Relaxed structures: amorphous As49In8Se43

A learned potential made each cell by melting and quenching, and DFT then relaxed it at 0 K.

A cell of the glass, with its volume free (As48In8Se42), relaxed in r2SCAN+rVV10:
98
Lattice="14.1068 0 0 0 14.1068 0 0 0 14.1068" pbc="T T T"
As 12.221 5.771 0.005
As 13.371 0.372 0.126
As 6.193 13.296 0.42
Se 2.145 4.076 0.552
Se 6.14 2.386 0.815
Se 8.829 10.892 0.927
As 11.178 11.415 0.874
As 12.061 3.51 1.043
As 4.064 7.24 1.102
In 3.605 2.036 1.223
Se 8.62 5.054 1.237
As 10.363 6.661 1.468
Se 4.963 11.52 1.509
In 2.697 12.76 1.611
Se 0.44 11.593 1.657
Se 0.352 8.202 1.846
As 9.058 1.487 2.104
Se 14.078 4.098 2.298
As 5.349 5.427 2.332
As 2.062 6.613 2.414
Se 12.455 0.539 2.81
As 7.088 2.68 3.056
As 8.004 13.511 3.128
Se 2.744 0.744 3.358
Se 11.447 5.561 3.36
Se 6.293 8.793 3.538
In 0.371 1.879 3.75
As 10.695 1.771 3.967
Se 3.935 4.321 4.003
In 13.086 7.553 3.985
Se 6.327 0.732 4.271
As 6.359 6.553 4.293
As 9.685 10.398 4.514
As 11.37 12.232 4.46
As 2.628 7.761 4.562
As 9.613 13.873 5.012
As 3.42 10.835 5.474
As 4.219 6.15 5.586
As 9.858 6.898 5.63
Se 8.701 3.914 5.744
Se 0.757 6.709 5.67
Se 11.368 8.918 5.66
Se 0.075 3.189 5.939
As 0.958 10.506 5.853
In 6.702 9.385 6.047
As 0.315 12.891 6.249
Se 8.42 11.302 6.303
Se 3.799 13.041 6.348
Se 12.112 12.387 6.759
Se 11.436 5.911 7.169
Se 8.175 7.511 7.245
Se 4.37 9.41 7.206
As 10.48 3.686 7.355
As 7.041 4.465 7.544
As 0.076 1.749 7.848
Se 5.876 2.427 7.921
As 2.561 1.464 8.082
As 2.261 4.793 8.252
As 1.219 10.198 8.307
As 0.693 12.561 8.673
As 3.072 13.221 8.658
As 2.035 7.21 8.756
Se 13.178 9.349 8.908
Se 8.866 4.199 9.192
Se 9.148 14.095 9.253
As 0.393 3.645 9.476
As 13.856 7.19 9.75
As 6.942 7.887 9.895
As 6.972 10.428 9.933
In 7.379 1.723 10.014
As 3.948 4.05 9.979
Se 9.361 10.411 10.11
As 2.29 2.248 10.42
As 9.413 8 10.383
As 10.675 1.225 10.685
As 3.555 7.487 10.68
Se 2.101 10.804 11.548
Se 5.255 1.602 11.65
Se 6.757 5.025 11.649
As 11.422 13.115 11.582
Se 2.805 5.442 11.723
Se 13.799 13.617 11.868
Se 11.318 5.287 11.974
Se 0.138 7.563 12.086
Se 8.944 1.775 12.334
As 6.618 7.393 12.329
Se 6.228 10.545 12.269
As 4.738 13.504 12.433
As 2.269 8.623 12.46
In 9.02 4.434 12.823
Se 8.896 7.901 12.789
As 7.875 12.053 13.138
Se 12.985 2.511 13.181
Se 11.971 10.02 13.18
In 0.137 11.257 13.186
Se 2.725 0.221 13.539
As 4.214 5.174 13.809
As 10.997 13.717 13.979

A cell of the glass, with its volume free (As50In8Se44), relaxed in r2SCAN+rVV10:
102
Lattice="14.1617 0 0 0 14.1617 0 0 0 14.1617" pbc="T T T"
As 8.49 3.417 0.045
As 0.75 3.798 0.091
As 13.055 5.508 0.102
As 0.384 7.549 0.32
Se 5.368 5.693 0.388
Se 9.654 10.027 0.426
In 13.883 10.962 0.502
In 2.809 13.577 0.46
Se 8.167 13.749 0.561
As 13.616 1.78 0.819
Se 2.319 11.068 0.949
Se 12.462 12.782 1.626
As 8.669 5.204 1.734
Se 2.081 6.681 1.725
As 5.969 2.779 2.155
Se 13.55 8.89 2.184
As 1.142 4.55 2.433
As 3.529 2.555 2.475
Se 12.923 5.09 2.459
As 6.303 5.241 2.56
In 10.947 9.469 2.575
Se 3.677 0.18 2.786
Se 5.024 8.585 2.793
As 8.666 1.705 3.149
As 6.87 10.121 3.17
As 9.724 3.933 3.609
As 9.351 12.545 3.66
As 10.747 0.412 3.806
Se 10.156 7.248 3.81
As 0.75 13.623 4.037
Se 0.188 1.863 4.158
As 5.198 11.691 4.189
As 3.569 9.772 4.35
Se 10.79 10.963 4.704
As 4.015 2.76 4.869
Se 3.859 5.183 4.894
As 12.027 7.488 5.247
Se 8.082 4.49 5.308
As 1.46 5.024 5.309
As 7.849 1.671 5.522
As 7.616 9.474 5.498
As 13.044 12.989 5.607
As 8.022 13.174 5.665
Se 12.322 5.148 5.835
Se 2.374 13.584 5.834
As 1.712 2.584 5.878
As 6.023 7.587 5.898
Se 13.937 10.727 5.938
As 10.271 1.299 6.105
As 6.342 11.437 6.394
As 4.166 9.021 6.659
As 1.847 8.044 7.085
Se 10.766 8.036 7.305
Se 9.693 13.492 7.341
In 9.073 5.879 7.39
As 0.451 13.806 7.361
As 1.706 5.642 7.655
Se 5.218 0.211 7.951
As 13.371 5.337 8.001
Se 6.996 7.3 8.087
As 0.598 11.445 8.1
As 3.869 2.058 8.709
As 12.791 7.698 8.691
Se 10.204 3.963 8.782
As 8.307 2.444 8.955
Se 12.512 11.248 9.046
As 0.085 2.47 9.206
Se 6.513 4.115 9.153
Se 1.719 8.614 9.421
As 3.906 11.436 9.361
Se 12.45 0.939 9.461
Se 7.622 11.881 9.512
Se 2.014 0.961 9.934
As 5.598 13.186 10.052
Se 5.274 9.642 10.197
As 3.791 7.687 10.284
As 5.258 2.723 10.65
Se 11.816 6.828 10.68
Se 8.257 7.915 11.037
Se 8.754 1.729 11.197
In 11.313 2.637 11.21
Se 13.762 3.793 11.165
As 10.522 8.822 11.226
Se 2.442 11.822 11.227
As 12.995 12.12 11.216
Se 3.625 4.319 11.357
Se 10.647 13.021 11.519
As 8.705 11.436 11.618
Se 9.037 4.86 12.349
Se 13.267 10.03 12.312
In 2.392 2.231 12.367
Se 3.209 7.78 12.587
In 3.767 10.318 12.896
As 6.954 12.781 12.901
Se 4.42 0.738 13.145
As 8.424 7.006 13.278
Se 0.593 0.391 13.363
As 10.664 8.091 13.581
As 6.006 3.454 13.915
Se 11.446 2.1 13.952
Se 6.028 10.907 14.087
In 10.697 13.637 14.11

A cell of the glass, with its volume free (As48In8Se42), relaxed in r2SCAN+rVV10:
98
Lattice="13.9875 0 0 0 13.9875 0 0 0 13.9875" pbc="T T T"
In 13.272 0.625 0.006
As 7.814 1.32 0.1
Se 1.383 5.902 0.323
In 13.209 4.451 0.415
Se 6.101 7.302 0.455
As 8.609 7.009 0.641
Se 10.83 0.01 0.766
As 5.72 12.788 1.23
Se 11.167 5.894 1.276
Se 8.341 3.303 1.357
In 2.381 1.967 1.497
Se 10.359 9.504 1.737
In 2.091 11.546 1.669
As 12.251 8.016 1.851
Se 13.621 12.317 2.004
Se 13.784 2.352 2.075
Se 5.729 10.587 2.068
Se 3.539 13.629 2.342
Se 3.766 3.887 2.475
As 1.73 5.192 2.604
As 8.605 6.375 3.19
As 3.067 7.026 3.628
Se 9.19 12.301 3.648
Se 6.309 6.822 3.697
As 9.338 8.618 3.846
As 0.387 13.639 3.919
Se 6.666 0.719 4.048
As 1.185 8.527 4.136
As 11.743 8.002 4.33
Se 2.586 10.548 4.257
As 9.052 0.546 4.561
As 11.321 11.586 4.557
Se 11.794 5.661 4.665
As 7.897 4.106 5.215
As 12.209 13.858 5.16
As 0.627 11.643 5.338
As 5.988 2.496 5.511
As 3.316 5.548 5.639
Se 1.288 4.292 5.727
As 6.479 6.02 5.964
Se 2.326 0.778 6.122
As 6.91 10.86 6.291
As 11.009 2.663 6.521
Se 0.823 8.192 6.496
As 4.996 12.46 6.628
As 5.124 9.112 6.692
Se 10.468 10.977 6.752
In 13.185 5.708 6.873
Se 8.167 7.472 6.891
As 8.658 13.697 6.871
As 9.304 4.302 7.212
As 1.411 12.925 7.327
As 6.951 1.375 7.486
As 2.854 7.238 7.455
As 12.972 13.559 7.54
In 2.109 2.763 7.805
Se 3.79 10.756 7.891
As 12.486 11.134 8.02
Se 12.62 3.444 8.105
Se 4.491 3.849 8.23
As 10.171 1.131 8.319
Se 11.901 7.575 8.417
As 6.583 8.329 8.56
Se 7.539 10.541 8.643
As 6.016 13.394 8.722
As 8.293 2.822 8.932
Se 1.619 5.874 9.046
Se 0.933 1.675 9.846
Se 4.116 0.225 9.943
In 0.04 7.676 10.036
As 11.015 6.063 10.184
Se 0.885 10.143 10.207
As 11.213 10.872 10.218
As 4.205 3.794 10.602
Se 8.995 7.247 10.778
As 5.695 1.833 10.907
Se 5.971 5.39 10.959
As 10.928 13.176 11.054
Se 4.253 8.835 11.2
As 8.427 13.447 11.249
As 1.075 3.17 11.682
As 2.863 10.653 11.769
Se 12.531 6.794 11.942
As 13.099 10.683 11.927
Se 9.015 1.695 12.056
Se 7.869 10.141 12.099
Se 0.148 12.852 12.132
Se 12.709 2.864 12.338
As 9.748 8.689 12.542
Se 5.104 12.411 12.947
Se 2.107 1.368 12.962
Se 5.541 2.005 13.306
As 10.886 12.096 13.319
As 8.413 4.786 13.449
As 5.927 5.059 13.351
As 8.411 12.151 13.402
In 5.456 9.729 13.46
Se 2.385 9.632 13.945

A cell of the glass, with its volume free (As50In8Se44), relaxed in r2SCAN+rVV10:
102
Lattice="14.1303 0 0 0 14.1303 0 0 0 14.1303" pbc="T T T"
Se 9.347 3.664 0.028
As 2.639 8.329 0.028
As 0.975 10.238 0.154
As 12.117 11.06 0.234
Se 10.641 0.205 0.447
Se 6.592 0.587 0.433
In 13.198 13.798 0.401
Se 5.695 5.045 0.681
Se 1.299 6.454 0.66
Se 2.703 0.53 0.865
As 13.147 8.898 0.862
As 9.829 10.726 0.937
Se 0.217 2.552 0.974
Se 6.606 10.646 1.249
As 12.615 4.202 1.415
Se 8.189 7.247 1.424
As 9.605 1.953 1.714
As 4.251 10.842 1.66
As 3.78 2.42 1.906
Se 3.723 8.561 2.213
As 1.342 10.842 2.526
As 1.633 3.6 2.61
In 6.943 13.35 2.593
Se 0.051 12.86 2.68
Se 11.316 3.039 3.048
As 9.793 6.462 3.144
In 7.486 9.223 3.338
As 13.464 9.481 3.295
Se 4.575 12.177 3.726
Se 0.129 7.247 3.82
Se 6.558 1.429 3.992
Se 8.802 12.111 3.963
Se 5.84 7.29 4.262
Se 9.822 8.525 4.344
As 8.043 5.081 4.441
As 1.148 2.267 4.713
Se 2.869 0.653 5.002
As 13.417 0.655 4.962
As 5.946 10.8 5.166
As 2.98 5.04 5.303
In 8.394 1.548 5.736
Se 9.649 3.875 5.886
As 7.448 12.601 5.94
As 1.14 13.295 5.925
As 7.481 6.915 5.982
Se 10.599 13.993 6.028
As 0.115 7.31 6.253
As 4.935 3.788 6.372
As 13.414 4.927 6.418
As 2.584 7.172 6.499
As 1.426 3.723 6.666
As 4.107 10.665 6.839
As 12.206 1.529 6.983
Se 11.937 10.476 7.098
Se 8.511 11.035 7.41
Se 6.149 5.533 7.537
Se 1.368 10.164 7.799
Se 7.153 1.592 8.048
As 10.531 12.276 7.961
Se 4.828 12.573 8.133
Se 1.26 0.009 8.188
Se 5.216 9.045 8.201
Se 4.003 2.754 8.342
In 8.492 4.071 8.456
Se 2.4 6.347 8.73
Se 9.704 6.404 8.71
As 13.048 14.015 8.708
Se 12.914 4.648 8.849
As 13.456 10.616 8.972
As 8.97 0.491 9.247
Se 10.406 2.399 9.44
As 0.348 2.926 9.593
As 12.986 8.253 9.577
In 2.797 8.82 9.657
As 7.908 7.431 9.874
As 5.74 11.13 9.912
In 4.514 4.334 10.354
As 9.22 9.444 10.39
As 12.853 1.292 10.813
Se 7.218 4.041 10.906
Se 6.087 13.73 10.969
Se 0.545 8.381 11.346
Se 3.843 10.674 11.279
Se 1.602 3.897 11.391
As 11.315 8.586 11.4
As 8.224 0.544 11.517
Se 10.466 12.393 11.575
Se 4.198 6.579 11.655
As 8.031 6.02 11.94
As 12.277 10.809 11.938
Se 0.193 13.957 12.15
Se 11.837 5.539 12.324
In 0.29 5.925 12.385
Se 4.838 2.439 12.515
As 7.984 9.553 12.496
As 3.422 0.477 12.667
As 5.982 6.879 13.172
As 8.714 11.883 13.154
As 5.363 13.156 13.258
As 11.602 3.395 13.406
As 3.705 3.991 14.035
As 9.712 8.467 14.029

A cell of the glass, with its volume free (As48In8Se42), relaxed in r2SCAN+rVV10:
98
Lattice="13.8923 0 0 0 13.8923 0 0 0 13.8923" pbc="T T T"
As 4.354 3.421 0.104
Se 12.146 11.541 0.066
Se 4.399 6.851 0.232
As 12.813 13.827 0.32
As 11.231 4.872 0.407
As 1.027 7.693 0.709
As 5.121 0.191 0.821
As 9.841 12.129 0.879
Se 1.361 4.376 1.042
Se 1.382 10.039 1.118
As 9.496 6.538 1.156
Se 10.372 2.861 1.399
Se 7.361 5.476 1.372
Se 9.371 9.839 1.372
Se 0.997 13.43 1.373
In 3.953 10.525 1.584
As 5.837 2.369 1.872
As 12.803 7.921 1.954
In 1.023 2.01 2.17
Se 7.242 12.856 2.35
As 12.374 5.524 2.542
As 3.181 4.615 2.666
Se 10.865 13.011 2.913
Se 5.426 8.961 3.066
In 7.552 10.397 3.195
As 9.091 3.793 3.273
Se 3.641 12.615 3.272
Se 3.38 2.298 3.434
As 8.828 0.286 3.53
As 10.092 6.031 3.486
Se 12.868 2.522 3.759
As 2.573 7.708 4.104
As 0.097 8.418 4.055
As 2.009 5.385 4.71
As 13.093 10.669 4.676
Se 5.968 4.687 4.801
As 2.629 11.322 4.999
As 10.95 9.335 5.061
Se 9.983 2.829 5.279
As 0.233 13.828 5.299
As 0.558 2.387 5.543
As 6.57 6.946 5.547
Se 8.84 10.764 5.549
Se 12.764 6.984 5.625
Se 6.281 13.387 5.773
As 8.642 13.258 5.862
As 3.896 4.641 6.207
As 4.551 10.193 6.177
As 2.992 8.268 6.504
Se 12.205 13.068 6.649
In 8.201 3.948 6.812
As 1.954 12.857 6.823
Se 8.48 6.525 6.946
As 0.205 9.885 6.866
As 11.967 8.618 7.221
As 4.745 6.737 7.263
As 13.331 3.192 7.636
As 2.822 1.24 7.677
Se 0.945 5.001 7.932
Se 6.325 2.882 8.228
As 13.752 11.939 8.206
In 5.59 13.052 8.282
Se 4.105 10.939 8.437
Se 9.891 2.447 8.575
As 0.545 1.271 8.717
As 9.337 12.13 8.895
Se 8.073 10.13 9.392
Se 1.368 8.502 9.453
Se 11.53 6.117 9.584
Se 3.938 0.693 9.673
Se 11.958 10.436 9.825
As 7.887 2.176 9.881
Se 7.618 13.502 9.935
As 11.822 0.285 10.307
As 9.366 6.945 10.302
In 0.649 6.078 10.398
In 11.015 3.693 10.681
Se 3.21 5.392 10.944
Se 5.399 8.286 10.857
As 1.22 2.005 10.994
As 10.685 12.084 10.985
In 0.221 9.87 11.32
Se 1.49 12.199 11.486
Se 8.845 4.98 11.627
Se 13.556 3.725 11.666
As 8.359 10.245 11.793
As 13.778 13.891 11.843
Se 10.554 1.365 12.024
As 3.394 7.496 12.001
As 5.955 3.947 12.128
Se 9.912 8.421 12.134
Se 13.43 7.612 12.636
As 6.317 9.254 12.857
Se 6.82 0.42 12.991
As 6.512 6.193 13.11
Se 4.91 11.199 13.109
Se 3.5 1.371 13.243
As 7.364 2.605 13.762

A cell of the glass, with its volume free (As50In8Se44), relaxed in r2SCAN+rVV10:
102
Lattice="14.1182 0 0 0 14.1182 0 0 0 14.1182" pbc="T T T"
Se 11.147 7.652 0.493
Se 6.519 1.617 0.819
Se 8.983 4.734 0.83
Se 4.542 8.568 0.809
As 4.631 11.777 1.129
Se 12.122 2.861 1.155
As 7.927 13.794 1.186
As 0.221 3.964 1.446
Se 3.95 5.063 1.651
Se 10.865 11.633 1.722
Se 3.604 13.799 1.923
Se 1.191 7.312 2.05
As 10.63 4.291 2.497
As 13.433 5.965 2.686
As 3.812 2.984 2.752
In 5.269 6.972 2.791
As 10.921 7.948 2.831
As 1.96 10.724 2.785
As 8.597 8.76 2.956
As 6.233 2.434 3.068
As 12.182 10.139 3.058
As 10.517 0.576 3.215
As 7.157 12.76 3.316
Se 7.799 6.516 3.423
As 0.812 8.813 3.864
Se 9.563 2.65 3.969
As 0.945 12.675 3.956
As 5.585 0.332 4.254
As 13.634 1.916 4.624
Se 9.133 13.249 4.58
Se 4.74 8.722 4.692
As 3.158 11.696 4.674
Se 0.173 5.279 4.862
Se 12.067 0.18 5.049
As 3.251 3.865 4.995
As 8.868 9.463 5.324
As 11.618 10.914 5.359
As 2.573 8.073 5.473
Se 5.451 4.672 5.578
As 12.488 3.859 5.687
Se 3.102 1.564 5.825
As 0.009 11.336 5.806
As 11.15 8.543 5.948
As 7.481 7.568 6.191
Se 6.658 1.359 6.331
As 2.199 10.278 6.526
Se 9.292 5.92 6.706
In 0.701 1.423 7.054
As 7.04 11.124 7.44
As 5.013 5.705 7.688
Se 0.014 12.887 7.655
Se 13.471 3.595 7.862
As 0.287 8.102 7.853
In 8.332 0.194 7.956
Se 9.213 11.896 8.024
Se 4.024 12.521 7.984
In 4.532 1.186 8.14
As 2.818 4.697 8.322
Se 7.006 8.861 8.319
Se 10.86 8.922 8.311
Se 10.681 1.248 8.643
As 10.254 6.586 8.778
As 2.595 8.292 8.82
Se 4.889 3.829 9.259
Se 2.07 1.309 9.438
As 10.691 3.761 9.442
As 13.874 6.236 9.495
As 5.824 12.015 9.498
As 13.565 9.646 9.643
In 2.01 12.779 9.791
As 11.344 13.3 9.77
Se 6.509 0.22 9.93
As 8.021 6.511 9.925
As 2.167 6.196 10.207
Se 1.829 9.972 10.428
Se 8.588 4.155 10.696
Se 13.113 7.853 11.178
As 12.927 0.477 11.281
Se 12.207 4.026 11.267
Se 5.125 8.895 11.348
Se 10.728 10.457 11.472
Se 14.01 12.429 11.605
As 9.789 12.689 11.626
As 7.412 9.649 11.686
Se 3.78 13.162 11.947
As 1.456 3.393 12.129
As 8.49 7.457 12.167
Se 9.398 1.297 12.592
Se 3.801 3.232 12.674
As 4.567 7.215 12.97
In 10.36 3.666 13.074
Se 6.706 6.083 13.055
As 11.276 14.039 13.133
As 3.123 11.27 13.286
Se 0.69 1.552 13.494
Se 0.489 5.197 13.549
As 6.524 12.493 13.71
In 3.263 0.959 13.757
In 11.633 10.111 13.87
As 0.83 12.158 13.935
Se 0.146 9.912 13.972
Se 7.658 10.384 13.983
